Computed properties of ScPbPI2 (P-6m2)

ScPbPI2 was derived from YPbPI2 (P-6m2; itself a randomly generated crystal) by replacing Y by Sc.

How was it computed?
The geometry is from r2SCAN+rVV10 (our DFT code, 500 eV cutoff) under symmetry constraints. Single-point runs followed with the hybrid HSE06 (VASP) and LDA (GPAW). Values from rVV10 (Quantum ESPRESSO) follow a separate relaxation.

Computing times, on virtual CPUs of a shared Intel Xeon (Granite Rapids) server
Method | k-points | One run
r2SCAN+rVV10 (our DFT code) | 10×10×3 | 1.7 min on 1 CPU
r2SCAN+rVV10 (VASP) | 10×10×3 | not given
rVV10 (Quantum ESPRESSO) | 10×10×3 | not given
LDA (GPAW) | 10×10×3 | not given
r2SCAN (our DFT code) | 10×10×3 | 39 s on 1 CPU
HSE06 (VASP) | 6×6×2 | not given
One run is the wall time to compute the 5-atom cell from scratch, at fixed geometry with those k-points, plus any analysis of its bands, orbitals and charges, which differs between methods.

A machine-learned potential finds that this structure, once disturbed, distorts and gains at least 126 meV per atom. Spin-orbit coupling is left out of the properties listed below, though the crystal holds I and Pb. The formation energy's elemental references include the I2 molecule and orthorhombic P.

Where are the atoms?
{"space_group": "P-6m2 (No. 187)", "abc_angstrom": [4.304, 4.304, 12.234], "angles": [90, 90, 120], "sites": [["P", "1e", 0.6667, 0.3333, 0], ["Sc", "1a", 0, 0, 0], ["I", "2i", 0.6667, 0.3333, 0.3288], ["Pb", "1d", 0.3333, 0.6667, 0.5]]}

Sc has 3 P at 2.48 Å; Pb has 6 I at 3.25 Å.

What does the calculation predict?
Property | r2SCAN+rVV10 | HSE06 | rVV10 | LDA
Band gap (eV) | 1.04 | 1.46 | 0.57 | 0.86
Formation energy (eV/atom) | −0.726 | n/a | −0.681 | n/a
Volume per atom (Å³) | 39.25 | n/a | 38.80 | n/a
Harmonic-mean electron mass (m_e) | 0.891 | n/a | n/a | 0.885
Harmonic-mean hole mass (m_e) | 1.06 | n/a | n/a | 0.90

In r2SCAN+rVV10 the gap is indirect; the conduction edge is mainly Pb p and I p.